Relaxed surfaces of RaPd5 (P6/mmm)

Miller indices refer to the conventional cell with roughly a = 5.6 Å, c = 4.3 Å. A slab's termination, or an adsorbate's site, needn't be the most stable one. Unless it was free, the lattice is the bulk crystal's, which may come from another functional.

A (11-21) slab (50 Pd and 10 Ra atoms), relaxed in r2SCAN:
60
Lattice="7.1037 0 0 -0.8535 14.1817 0 0 0 27.7191" pbc="T T F"
Pd -0.756 14.111 8.259
Ra 4.763 2.161 8.81
Ra 4.428 9.243 8.93
Pd 1.176 2.146 9.244
Pd 4.543 5.695 9.204
Pd 0.87 9.279 9.205
Pd 4.207 12.866 9.241
Pd -0.106 4.573 9.308
Pd 2.06 6.857 9.266
Pd -0.445 11.685 9.265
Pd 1.687 13.975 9.299
Pd 2.389 4.388 10.307
Pd 2.035 11.515 10.294
Pd 2.738 1.954 11.428
Pd 4.86 4.235 11.413
Pd 2.291 9.068 11.439
Pd 4.475 11.356 11.442
Ra -0.039 6.719 11.522
Pd 3.529 6.675 11.512
Pd -0.192 10.244 11.509
Pd 0.214 3.137 11.564
Ra -0.447 13.804 11.607
Pd 3.138 13.772 11.554
Pd 5.101 1.887 12.708
Pd 4.681 8.97 12.654
Pd 4.862 6.522 13.819
Pd 2.448 7.73 13.846
Pd 0.025 8.925 13.822
Pd 2.857 0.653 13.873
Pd 0.443 1.861 13.9
Ra 2.652 4.191 13.86
Pd 6.204 4.191 13.86
Ra 2.226 11.282 13.86
Pd 5.777 11.282 13.86
Pd 4.427 13.639 13.897
Pd 0.204 6.495 15.011
Pd -0.229 13.594 15.065
Ra 4.898 8.761 16.112
Pd 1.776 1.708 16.207
Ra 5.343 1.664 16.197
Pd 5.091 5.246 16.155
Pd 1.313 8.793 16.165
Pd 4.644 12.321 16.21
Pd 0.444 4.148 16.306
Pd 2.567 6.429 16.291
Pd -0.024 11.209 16.277
Pd 2.16 13.497 16.28
Pd 2.916 3.995 17.412
Pd 2.416 11.05 17.425
Pd 5.411 3.81 18.411
Pd 2.765 8.589 18.42
Pd 3.245 1.526 18.453
Pd 0.762 2.688 18.515
Pd 4.128 6.237 18.475
Pd 0.244 9.698 18.478
Pd 4.896 10.88 18.454
Pd 3.582 13.286 18.514
Ra 0.023 13.321 18.789
Ra 0.542 6.222 18.909
Pd 5.207 8.453 19.46

A (10-11) slab (25 Pd and 5 Ra atoms), relaxed in r2SCAN with the first 15 atoms held:
30
Lattice="5.6232 0 0 2.8116 6.5236 0 0 0 31.5816" pbc="T T F"
Pd 1.406 2.515 12.821
Pd 4.217 2.515 12.821
Ra 5.623 5.777 12.821
Pd 2.812 4.565 13.901
Pd 5.623 0.697 14.441
Pd 5.623 3.353 14.981
Ra 2.812 2.141 16.061
Pd 4.217 5.403 16.061
Pd 7.029 5.403 16.061
Pd 5.623 0.929 17.141
Pd 5.623 3.585 17.681
Pd 5.623 6.241 18.221
Pd 1.406 1.768 19.301
Pd 4.217 1.768 19.301
Ra 2.812 5.029 19.301
Pd 2.812 1.205 8.082
Pd 2.812 3.883 8.694
Ra 5.623 2.791 9.272
Pd 4.225 6.031 9.63
Pd 7.021 6.031 9.63
Pd 2.812 1.668 10.667
Pd 2.812 4.325 11.275
Pd 5.623 0.524 11.705
Pd 5.623 3.737 20.434
Pd 5.623 6.465 20.812
Pd 2.812 2.576 21.551
Pd 4.174 4.743 22.438
Pd 7.072 4.743 22.438
Ra 5.623 1.501 22.821
Pd 2.812 0.303 23.378

A (20-21) slab (50 Pd and 10 Ra atoms), relaxed in r2SCAN:
60
Lattice="10.3435 0 0 -3.057 10.823 0 0 0 26.5381" pbc="T T F"
Ra 7.02 10.75 8.05
Pd 1.993 9.348 8.921
Pd 3.474 3.894 8.955
Pd 0.911 3.069 9.087
Pd 6.051 3.13 9.12
Pd 5.242 5.917 9.139
Pd -0.648 8.688 9.096
Pd 6.892 0.503 9.168
Pd 4.584 8.571 9.182
Pd 8.624 2.54 9.47
Pd 7.141 7.767 9.481
Ra 1.834 6.379 9.661
Ra 3.619 1.016 10.025
Pd 7.438 5.023 10.302
Pd 5.71 10.375 10.841
Pd 0.225 1.533 11.17
Pd -0.517 4.239 11.164
Pd -1.291 6.938 11.16
Pd -2.076 9.627 11.164
Pd 4.777 4.283 11.279
Pd 3.164 9.641 11.276
Pd 2.113 3.588 11.432
Pd 0.583 8.88 11.48
Ra 7.266 2.142 12.244
Ra 5.728 7.379 12.244
Pd 0.662 6.046 12.714
Pd 2.106 0.564 12.86
Pd 3.916 2.573 13.238
Pd 3.172 5.278 13.269
Pd 8.344 5.278 13.269
Pd 2.428 7.984 13.3
Pd 1.644 10.69 13.269
Pd 6.815 10.69 13.269
Pd 4.238 9.992 13.678
Pd 5.682 4.511 13.824
Ra 0.616 3.178 14.295
Ra -0.922 8.414 14.295
Pd 5.761 1.676 15.058
Pd 4.231 6.969 15.106
Pd 3.18 0.916 15.263
Pd 1.567 6.274 15.26
Pd 8.42 0.93 15.374
Pd 7.635 3.619 15.378
Pd 6.862 6.318 15.374
Pd 6.119 9.024 15.368
Pd 0.634 0.182 15.697
Pd -1.094 5.533 16.236
Ra 2.725 9.54 16.514
Ra 4.51 4.177 16.878
Pd 9.547 2.79 17.057
Pd 8.064 8.017 17.068
Pd 6.993 1.869 17.442
Pd 1.76 1.986 17.356
Pd 1.102 4.639 17.399
Pd 0.293 7.427 17.419
Pd -0.548 10.054 17.37
Pd 5.433 7.487 17.451
Pd 4.351 1.209 17.617
Pd 2.87 6.663 17.584
Ra 6.61 10.63 18.488

A (10-10) slab (15 Pd and 3 Ra atoms), relaxed in r2SCAN with the first 6 atoms held:
18
Lattice="4.3407 0 0 0 5.6232 0 0 0 28.9063" pbc="T T F"
Pd 2.17 0 12.83
Ra 0 2.812 12.83
Pd 0 0 14.453
Pd 2.17 1.406 15.265
Pd 2.17 4.217 15.265
Pd 0 2.812 16.076
Ra 0 0 8.009
Pd 2.17 2.812 8.035
Pd 0 2.812 9.599
Pd 2.17 1.392 10.384
Pd 2.17 4.231 10.384
Pd 0 0 11.225
Ra 0 0 17.67
Pd 2.17 2.812 17.707
Pd 0 2.812 19.529
Pd 2.17 1.389 20.067
Pd 2.17 4.235 20.067
Pd 0 0 20.711

A (11-20) slab (25 Pd and 5 Ra atoms), relaxed in r2SCAN:
30
Lattice="4.3407 0 0 0 9.7397 0 0 0 29.978" pbc="T T F"
Pd 2.17 7.166 8.166
Ra 0 9.648 9.233
Pd 0 6.32 9.41
Pd 0 3.307 9.585
Pd 2.17 4.819 9.579
Pd 2.17 2.397 10.736
Pd 2.17 7.33 10.823
Pd 2.17 0.036 12.085
Pd 0 1.621 12.069
Pd 0 8.215 12.183
Ra 0 4.929 12.27
Pd 2.17 2.444 13.56
Pd 2.17 7.387 13.586
Ra 0 0.083 14.989
Pd 0 3.264 14.989
Pd 2.17 4.914 14.989
Pd 0 6.603 14.989
Pd 2.17 2.444 16.418
Pd 2.17 7.387 16.392
Ra 0 4.929 17.708
Pd 0 8.215 17.795
Pd 2.17 0.036 17.893
Pd 0 1.621 17.909
Pd 2.17 2.397 19.242
Pd 2.17 7.33 19.155
Pd 0 3.307 20.393
Pd 2.17 4.819 20.399
Pd 0 6.32 20.568
Ra 0 9.648 20.745
Pd 2.17 7.166 21.812

A (31-40) slab (80 Pd and 16 Ra atoms), relaxed in r2SCAN:
96
Lattice="8.6814 0 0 0 20.2748 0 0 0 26.7252" pbc="T T F"
Pd 2.17 18.657 8.127
Pd 2.17 8.236 8.255
Pd 4.351 2.43 8.531
Pd 8.671 2.43 8.531
Ra 0.041 10.771 8.699
Ra 4.299 10.771 8.699
Pd 2.17 0.989 8.889
Pd 6.511 0.974 8.944
Pd 2.17 13.495 9.239
Pd 6.511 13.508 9.237
Pd 4.356 19.782 9.172
Pd 8.666 19.782 9.172
Pd 2.17 3.557 9.52
Pd 6.511 3.574 9.527
Pd 4.351 7.652 9.737
Pd 8.671 7.652 9.737
Ra 0.034 16.423 9.735
Ra 4.307 16.423 9.735
Pd 2.17 6.198 10.106
Pd 6.511 6.223 10.124
Pd 4.342 4.734 10.432
Pd 8.68 4.734 10.432
Pd 6.511 8.911 10.639
Pd 6.511 19.151 10.609
Pd 2.17 19.219 10.715
Pd 2.17 8.905 10.805
Pd 0 13.247 10.753
Pd 4.341 13.247 10.753
Pd 6.511 11.63 11.23
Pd 2.17 11.645 11.267
Ra 0.01 1.647 11.549
Ra 4.331 1.647 11.549
Pd 4.353 10.052 11.804
Pd 8.669 10.052 11.804
Pd 2.17 14.425 11.821
Pd 6.511 14.411 11.825
Pd 4.353 18.712 12.123
Pd 8.669 18.712 12.123
Pd 2.17 4.31 12.199
Pd 6.511 4.321 12.202
Pd 2.17 17.146 12.498
Pd 6.511 17.134 12.456
Ra 0.01 6.96 12.829
Ra 4.331 6.96 12.829
Pd 0 15.616 12.899
Pd 4.341 15.616 12.899
Pd 6.511 9.725 13.337
Pd 6.511 19.882 13.342
Pd 2.17 9.77 13.388
Pd 2.17 19.887 13.384
Pd 0 3.879 13.826
Pd 4.341 3.879 13.826
Ra 4.35 12.535 13.896
Ra 8.672 12.535 13.896
Pd 6.511 2.349 14.227
Pd 2.17 2.361 14.269
Pd 2.17 15.174 14.524
Pd 6.511 15.185 14.526
Pd 0.012 0.783 14.602
Pd 4.328 0.783 14.602
Pd 2.17 5.084 14.9
Pd 6.511 5.07 14.904
Pd 0.013 9.443 14.922
Pd 4.328 9.443 14.922
Ra 4.351 17.848 15.176
Ra 8.672 17.848 15.176
Pd 2.17 7.865 15.496
Pd 6.511 7.85 15.458
Pd 6.511 10.59 15.92
Pd 6.511 0.276 16.01
Pd 0 6.248 15.972
Pd 4.341 6.248 15.972
Pd 2.17 0.344 16.117
Pd 2.17 10.584 16.086
Pd 0.001 14.761 16.293
Pd 4.339 14.761 16.293
Pd 2.17 13.272 16.601
Pd 6.511 13.297 16.62
Ra 4.375 3.072 16.991
Ra 8.647 3.072 16.991
Pd 0.01 11.843 16.988
Pd 4.33 11.843 16.988
Pd 2.17 15.921 17.199
Pd 6.511 15.938 17.205
Pd 2.17 5.987 17.488
Pd 6.511 6 17.486
Pd 0.016 19.987 17.554
Pd 4.325 19.987 17.554
Pd 2.17 18.521 17.782
Pd 6.511 18.506 17.836
Ra 4.382 8.724 18.027
Ra 8.64 8.724 18.027
Pd 0.01 17.065 18.194
Pd 4.331 17.065 18.194
Pd 6.511 11.259 18.471
Pd 6.511 0.838 18.598

A (11-21) slab (25 Pd and 5 Ra atoms), relaxed in r2SCAN with the first 12 atoms held:
30
Lattice="7.1037 0 0 0.4268 7.0909 0 0 0 26.5392" pbc="T T F"
Pd 2.866 2.698 11.5
Ra 0.427 0.402 12.68
Pd 3.979 0.402 12.68
Pd 5.305 2.765 12.68
Pd 0.64 3.947 12.68
Pd 3.079 5.129 12.68
Pd 5.518 5.196 13.86
Pd 5.305 0.536 15.039
Ra 3.079 2.899 15.039
Pd 6.631 2.899 15.039
Pd 0.854 5.263 15.039
Pd 3.293 6.445 15.039
Ra 2.637 2.483 7.8
Pd 6.154 2.41 8.043
Pd 2.775 5.998 8.043
Pd 7.39 4.815 8.11
Pd 5.25 7.088 8.11
Pd 0.196 0.185 9.158
Pd 2.653 0.318 10.28
Pd 0.477 2.629 10.28
Pd 5.094 1.446 10.358
Pd 1.749 4.998 10.358
Ra 5.273 4.965 10.36
Pd 0.616 0.58 16.27
Pd 3.076 0.761 17.331
Pd 5.538 1.938 17.324
Pd 0.945 3.025 17.331
Pd 2.267 5.411 17.324
Ra 5.824 5.484 17.684
Pd 3.408 3.209 18.319

A (21-31) slab (70 Pd and 14 Ra atoms), relaxed in r2SCAN:
84
Lattice="10.3435 0 0 -4.2294 13.5633 0 0 0 27.782" pbc="T T F"
Pd 6.361 11.346 8.126
Pd 6.527 6.251 8.519
Pd 4.374 13.022 8.519
Ra 4.846 3.493 8.622
Ra 2.843 10.233 8.648
Pd 6.084 0.153 8.889
Pd 3.966 6.896 8.891
Pd 0.9 0.245 9.002
Pd -1.226 6.963 9.013
Pd 3.488 0.65 9.528
Pd 1.368 7.397 9.504
Pd -0.377 9.456 9.749
Pd 1.728 2.701 9.752
Pd -2.013 11.611 9.883
Pd 0.033 4.842 10.019
Ra 8.799 2.01 10.286
Ra 6.689 8.777 10.344
Pd 0.505 12.01 10.523
Pd 2.596 5.229 10.551
Pd 7.765 5.234 10.572
Pd 5.67 12.042 10.619
Pd 5.185 5.844 11.039
Pd 3.081 12.66 11.04
Pd 5.449 1.044 11.347
Pd 3.33 7.824 11.345
Pd 3.66 2.997 11.592
Pd 1.535 9.786 11.599
Pd 6.223 3.598 12.142
Pd 1.073 3.606 12.242
Pd -1.058 10.424 12.221
Pd 4.101 10.386 12.16
Ra 2.092 0.221 12.275
Ra -0.014 7.035 12.281
Pd 8.833 4.153 12.726
Pd 6.703 10.936 12.78
Pd 6.987 6.156 13.042
Pd 4.882 12.948 13.05
Pd 7.323 1.387 13.223
Pd 5.199 8.157 13.244
Pd -0.471 1.961 13.891
Pd 4.701 1.961 13.891
Ra 3.643 5.349 13.9
Pd -2.586 8.743 13.891
Pd 2.586 8.743 13.891
Ra 1.529 12.136 13.882
Pd -0.028 9.328 14.538
Pd 2.078 2.535 14.559
Pd 0.29 4.537 14.732
Pd -1.815 11.329 14.74
Pd -1.532 6.549 15.002
Pd -3.661 13.333 15.056
Pd 8.328 0.316 15.54
Ra 7.309 3.701 15.507
Ra 5.185 10.45 15.501
Pd 3.178 0.324 15.64
Pd 1.071 7.099 15.622
Pd 6.229 7.062 15.562
Pd 5.742 0.924 16.19
Pd 3.636 7.699 16.183
Pd 3.952 2.878 16.435
Pd 1.842 9.661 16.437
Pd 2.091 4.825 16.742
Pd -0.014 11.641 16.743
Pd -0.498 5.443 17.163
Pd -2.593 12.251 17.21
Pd 2.576 12.256 17.231
Pd 4.667 5.475 17.259
Ra -1.517 8.708 17.438
Ra 0.602 1.912 17.496
Pd 5.139 12.643 17.763
Pd 7.184 5.874 17.899
Pd 7.673 1.22 18.03
Pd 5.549 8.029 18.033
Pd 5.913 3.272 18.254
Pd 3.804 10.088 18.278
Pd 8.501 3.677 18.78
Pd 6.397 10.522 18.77
Pd 3.317 3.769 18.893
Pd 1.206 10.59 18.891
Ra 2.329 7.252 19.134
Ra 4.555 0.429 19.16
Pd 0.798 4.464 19.263
Pd -1.355 11.234 19.263
Pd -1.189 6.139 19.656

A (30-31) slab (70 Pd and 14 Ra atoms), relaxed in r2SCAN:
84
Lattice="11.2464 0 0 2.8116 13.903 0 0 0 26.5631" pbc="T T F"
Pd 2.809 1.842 8.161
Ra 5.624 3.713 8.707
Ra 11.243 3.711 8.707
Pd 4.243 10.908 8.898
Pd 7.005 10.908 8.893
Pd 9.879 10.891 8.892
Pd 12.615 10.891 8.896
Pd 2.815 8.63 9.016
Pd 8.432 8.629 8.998
Pd 5.624 13.194 8.967
Pd 11.246 13.192 9.03
Pd 2.811 6 9.486
Pd 8.437 5.986 9.47
Pd 2.786 12.893 9.831
Pd 8.461 12.892 9.829
Ra 5.625 8.11 10.062
Ra 11.244 8.102 10.064
Pd 2.81 3.443 10.247
Pd 7.057 1.152 10.348
Pd 8.434 3.416 10.288
Pd 1.384 1.141 10.357
Pd 4.239 1.142 10.354
Pd 9.812 1.153 10.35
Pd 2.811 10.293 11.147
Pd 8.435 10.293 11.14
Pd 1.396 5.214 11.691
Pd 4.225 5.211 11.691
Pd 7.018 5.227 11.682
Pd 9.852 5.227 11.684
Pd 2.811 7.583 11.683
Pd 8.434 7.59 11.66
Pd 5.64 2.881 11.865
Pd 11.229 2.882 11.866
Ra 5.623 12.185 11.852
Ra 11.247 12.156 11.878
Pd 5.63 0.196 12.521
Pd 11.24 0.196 12.522
Pd 5.615 7.038 13.054
Pd 11.253 7.04 13.062
Ra 2.812 2.36 13.282
Ra 8.435 2.36 13.282
Pd 4.217 9.311 13.282
Pd 7.025 9.31 13.274
Pd 9.841 9.311 13.282
Pd 12.656 9.313 13.289
Pd 2.82 11.585 13.509
Pd 8.429 11.583 13.501
Pd 5.63 4.524 14.041
Pd 11.24 4.524 14.042
Pd 5.64 1.838 14.697
Pd 11.229 1.839 14.698
Ra 2.811 6.438 14.712
Ra 8.434 6.467 14.685
Pd 5.624 11.039 14.88
Pd 11.247 11.032 14.904
Pd 4.21 13.412 14.872
Pd 7.039 13.409 14.872
Pd 9.829 13.395 14.879
Pd 12.663 13.396 14.881
Pd 5.624 8.33 15.416
Pd 11.246 8.33 15.423
Pd 1.384 3.578 16.209
Pd 4.239 3.578 16.206
Pd 7.057 3.567 16.213
Pd 9.813 3.568 16.215
Pd 2.814 1.277 16.316
Pd 8.435 1.304 16.275
Ra 2.81 10.512 16.502
Ra 8.437 10.52 16.499
Pd 5.649 5.73 16.732
Pd 11.22 5.73 16.734
Pd 5.624 12.622 17.077
Pd 11.244 12.636 17.093
Pd 8.435 5.431 17.533
Pd 5.62 9.993 17.547
Pd 2.811 5.428 17.597
Pd 11.25 9.994 17.565
Pd 4.192 7.715 17.665
Pd 7.067 7.732 17.667
Pd 9.802 7.732 17.671
Pd 12.677 7.715 17.67
Ra 5.627 1.008 17.856
Ra 11.245 1.007 17.856
Pd 2.814 2.878 18.403

A (21-31) slab (35 Pd and 7 Ra atoms), relaxed in r2SCAN with the first 16 atoms held:
42
Lattice="7.1037 0 0 3.0792 9.8746 0 0 0 27.4996" pbc="T T F"
Pd 5.305 4.377 11.632
Pd 3.979 2.082 12.196
Ra 7.53 2.082 12.196
Pd 5.518 7.019 12.196
Pd 5.732 9.661 12.761
Pd 3.293 8.514 13.044
Pd 7.957 7.366 13.326
Pd 5.091 0.134 13.891
Ra 3.079 5.071 13.891
Pd 6.631 5.071 13.891
Pd 5.305 2.776 14.456
Pd 2.866 1.629 14.738
Pd 0.427 0.481 15.021
Pd 7.744 3.123 15.586
Ra 5.732 8.06 15.586
Pd 9.283 8.06 15.586
Pd 5.267 9.446 8.111
Pd 3.049 8.093 8.509
Ra 5.273 5.808 8.651
Pd 8.782 5.879 8.901
Pd 7.144 0.957 8.981
Pd 7.527 3.558 9.491
Pd 5.053 2.497 9.721
Pd 2.538 1.541 9.841
Ra 7.825 9.013 10.368
Pd 2.885 4.056 10.522
Pd 4.397 8.987 10.601
Pd 3.064 6.689 11.053
Pd 7.721 5.53 11.357
Pd 7.935 5.751 16.183
Pd 5.524 4.616 16.436
Pd 3.064 3.457 16.75
Pd 1.716 1.169 17.206
Pd 3.254 6.107 17.271
Ra 5.429 1.161 17.43
Pd 3.625 8.673 17.833
Pd 8.165 7.696 18.045
Pd 5.687 6.617 18.323
Pd 6.04 9.243 18.795
Pd 4.459 4.275 18.892
Ra 8.026 4.478 19.145
Pd 3.056 2.045 19.261

A (20-21) slab (25 Pd and 5 Ra atoms), relaxed in r2SCAN with the first 11 atoms held:
30
Lattice="5.6232 0 0 2.8116 9.954 0 0 0 25.8303" pbc="T T F"
Ra 2.812 1.403 11.499
Pd 5.623 5.983 12.207
Pd 5.623 3.296 12.561
Pd 4.217 8.273 12.561
Pd 7.029 8.273 12.561
Pd 5.623 0.609 12.915
Ra 2.812 5.189 13.623
Pd 5.623 9.769 14.331
Pd 1.406 2.105 14.685
Pd 4.217 2.105 14.685
Pd 5.623 7.082 14.685
Pd 2.812 8.211 8.217
Pd 1.44 0.531 8.465
Pd 4.183 0.531 8.464
Pd 2.811 5.516 8.454
Pd 2.812 2.828 8.831
Ra 5.623 7.327 9.097
Pd 5.623 2.386 9.665
Pd 1.409 4.455 10.515
Pd 4.214 4.456 10.514
Pd 2.811 9.486 10.534
Pd 2.811 6.782 10.788
Pd 5.623 4.391 15.063
Ra 2.812 8.935 15.813
Pd 2.812 3.689 16.388
Pd 2.812 0.988 16.769
Pd 4.199 5.946 16.772
Pd 7.046 5.946 16.773
Pd 5.623 8.265 17.035
Ra 5.624 2.975 17.818

A (11-22) slab (30 Pd and 6 Ra atoms), relaxed in r2SCAN:
36
Lattice="7.1037 0 0 0 9.7397 0 0 0 26.2282" pbc="T T F"
Pd 2.319 7.079 8.044
Ra 4.978 4.913 8.681
Pd 4.794 1.726 9.041
Pd 4.679 8.045 9.009
Pd 1.242 4.887 9.094
Pd 0.116 7.271 9.668
Pd 0.161 2.555 9.786
Ra 2.394 0.073 10.043
Pd 2.763 3.192 10.43
Pd 6.147 9.72 10.518
Pd 2.67 6.608 10.608
Pd 5.144 2.483 11.535
Pd 5.142 7.26 11.503
Pd 0.477 1.515 12.206
Pd 3.964 4.866 12.236
Pd 0.555 8.185 12.153
Ra 0.502 4.854 12.37
Pd 2.847 2.421 13.049
Pd 2.884 7.291 13.179
Ra 5.23 9.724 13.859
Pd 5.255 6.385 14.022
Pd 1.768 9.736 13.992
Pd 5.177 3.315 14.075
Pd 0.59 2.391 14.725
Pd 0.588 7.352 14.694
Pd 3.061 1.738 15.62
Pd 6.689 4.85 15.71
Pd 2.968 8.062 15.798
Ra 3.337 4.943 16.185
Pd 5.571 7.425 16.442
Pd 5.616 2.401 16.56
Pd 4.49 0.017 17.134
Pd 1.053 3.175 17.219
Pd 0.937 6.596 17.187
Ra 0.753 0.043 17.547
Pd 3.412 2.209 18.184
